Relaxed structures: Fm-3m LaS(100) on Fm-3m SrS(100)

1 cell of LaS(100) on 1 of SrS(100), with [01-1] along [011]; the film is strained by +2.7% and +2.7% in the plane and −0.9% along its normal. The learned potential PET-MAD placed the film on the substrate, for up to three pairs of terminations. DFT then relaxed up to 6 Å on each side of the interface, with the rest of the substrate held and the rest of the film rigid, and the same atoms of each slab alone.

The interface (4 La, 10 S and 6 Sr atoms), relaxed in r2SCAN+rVV10:
20
Lattice="4.2603 0 0 0 4.2603 0 0 0 40.32" pbc="T T F"
S 0.004 0.003 6.734
Sr 2.134 2.133 6.78
Sr 0.005 0.004 9.722
S 2.133 2.134 9.737
S 0 0 12.744
Sr 2.13 2.13 12.744
Sr 0 0 15.757
S 2.13 2.13 15.757
Sr 2.13 2.128 18.764
S 0 4.259 18.763
S 2.13 2.127 21.792
Sr 0 4.257 21.753
S 0 4.256 24.71
La 2.13 2.126 24.777
S 2.131 2.124 27.648
La 0.001 4.254 27.681
La 2.133 2.123 30.566
S 0.001 4.253 30.556
La 0 4.254 33.329
S 2.132 2.123 33.566

The strained slab of Fm-3m LaS(100) alone (4 La and 4 S atoms), relaxed in r2SCAN+rVV10:
8
Lattice="4.2603 0 0 0 4.2603 0 0 0 22.4" pbc="T T F"
S 0.004 4.247 6.747
La 2.133 2.118 6.984
S 2.134 2.117 9.755
La 0.005 4.247 9.752
S 0.004 4.244 12.643
La 2.137 2.115 12.653
La 0.003 4.245 15.416
S 2.135 2.114 15.653
